Relaxed surfaces of Zn11S12Na2 (P-4m2)

Miller indices refer to the conventional cell with roughly a = 3.8 Å, c = 33.2 Å. A slab's termination, or an adsorbate's site, needn't be the most stable one. Unless it was free, the lattice is the bulk crystal's, which may come from another functional.

A (1 1 12) slab (12 Na, 72 S and 66 Zn atoms), relaxed in r2SCAN+rVV10:
150
Lattice="5.3842 0 0 0 46.3632 0 0 0 25.1635" pbc="T T F"
Na 2.168 9.487 7.192
S 4.209 5.641 7.335
S 4.824 9.599 7.355
Na 1.125 13.682 7.431
S 4.085 1.921 7.515
S 3.953 36.976 7.629
S 3.972 40.75 7.596
S 4.01 44.519 7.563
S 3.944 25.657 7.734
S 3.946 29.429 7.699
S 3.948 33.202 7.664
Zn 0.023 7.475 7.751
S 3.883 18.141 7.809
S 3.934 21.887 7.771
S 3.852 14.287 7.877
Zn 5.244 3.775 8.031
Zn 5.118 0.029 8.115
Zn 5.019 35.094 8.228
Zn 5.03 38.864 8.193
Zn 5.06 42.632 8.163
Zn 5.01 23.775 8.336
Zn 5.015 27.548 8.298
Zn 5.016 31.321 8.262
Zn 4.991 20.005 8.39
Zn 4.823 16.223 8.46
Na 4.187 11.686 9.09
Zn 3.02 5.742 9.334
S 1.717 7.685 9.34
Zn 2.842 1.965 9.467
S 1.553 3.886 9.527
Zn 2.721 40.771 9.533
Zn 2.761 44.547 9.506
S 1.443 0.087 9.602
Zn 2.699 29.447 9.639
Zn 2.7 33.221 9.604
Zn 2.703 36.997 9.568
Zn 2.69 21.895 9.714
Zn 2.697 25.672 9.675
S 1.346 35.111 9.72
S 1.354 38.888 9.687
S 1.383 42.666 9.657
S 1.408 12.349 9.849
S 1.292 16.193 9.844
Zn 2.634 18.097 9.755
S 1.339 23.787 9.826
S 1.342 27.561 9.79
S 1.344 31.336 9.755
Zn 2.685 14.257 9.938
S 1.324 20.013 9.868
Na 4.31 8.437 10.041
Na 1.527 9.901 11.139
S 4.134 2.014 11.434
Zn 0.164 3.879 11.428
S 4.276 5.881 11.375
Zn 0.07 0.117 11.502
S 4.022 37.017 11.531
S 4.03 40.801 11.501
S 4.072 44.584 11.472
S 4.019 25.69 11.637
S 4.02 29.466 11.601
S 4.02 33.241 11.567
Zn 5.382 35.13 11.638
Zn 5.381 38.908 11.6
Zn 0.022 42.687 11.565
S 4.015 18.125 11.691
S 4.016 21.914 11.673
Zn 5.38 23.801 11.747
Zn 5.381 27.578 11.709
Zn 5.382 31.354 11.673
S 4.183 10.49 11.801
Zn 0.098 12.455 11.801
S 4.095 14.347 11.782
Zn 0.028 16.254 11.813
Zn 5.367 20.02 11.788
Na 1.591 6.44 11.855
Na 4.283 8.035 13.309
S 1.403 0.128 13.382
Zn 2.79 2.019 13.363
S 1.491 3.984 13.363
Zn 2.687 37.036 13.417
Zn 2.675 40.818 13.375
Zn 2.72 44.583 13.35
Zn 2.69 25.707 13.526
Zn 2.689 29.483 13.49
Zn 2.689 33.259 13.454
S 1.327 35.148 13.527
S 1.324 38.923 13.49
S 1.323 42.712 13.472
Zn 2.714 18.15 13.599
Zn 2.689 21.929 13.563
S 1.33 23.82 13.632
S 1.328 27.596 13.597
S 1.328 31.372 13.562
Zn 2.856 10.595 13.735
S 1.442 12.46 13.729
Zn 2.762 14.358 13.661
S 1.38 16.253 13.692
S 1.338 20.037 13.662
S 1.584 8.593 13.788
Na 4.219 4.573 14.024
Na 1.618 6.037 15.123
Zn 5.377 0.218 15.226
S 4.1 2.126 15.315
S 4.031 37.051 15.337
S 4.016 40.824 15.295
S 3.984 44.645 15.32
S 4.038 25.727 15.444
S 4.036 29.502 15.409
S 4.035 33.276 15.374
Zn 5.382 38.943 15.449
Zn 5.326 42.74 15.409
S 4.076 18.172 15.507
S 4.047 21.949 15.476
Zn 0.007 31.391 15.525
Zn 0.005 35.166 15.489
S 4.245 10.588 15.636
S 4.135 14.387 15.561
Zn 0.029 20.066 15.63
Zn 0.011 23.841 15.595
Zn 0.008 27.616 15.56
Zn 0.15 12.51 15.696
Zn 0.069 16.291 15.657
S 4.409 6.789 15.823
Zn 0.328 8.732 15.83
Na 1.495 2.788 16.074
Zn 2.131 44.615 16.703
Zn 2.318 37.063 16.827
Zn 2.299 40.832 16.774
Zn 2.326 25.744 16.936
Zn 2.324 29.517 16.901
Zn 2.322 33.29 16.865
Zn 2.426 14.445 17.049
Zn 2.368 18.205 17.001
Zn 2.338 21.973 16.97
Zn 2.552 10.699 17.132
S 1.16 0.187 17.287
Zn 2.715 6.999 17.412
S 1.252 35.181 17.429
S 1.242 38.951 17.392
S 1.191 42.697 17.355
S 1.261 23.861 17.534
S 1.256 27.635 17.5
S 1.254 31.408 17.465
S 1.393 12.553 17.649
S 1.318 16.319 17.6
S 1.28 20.087 17.568
Na 3.817 0.793 17.732
S 2.132 4.875 17.808
S 1.517 8.833 17.829
Na 4.86 4.988 17.971
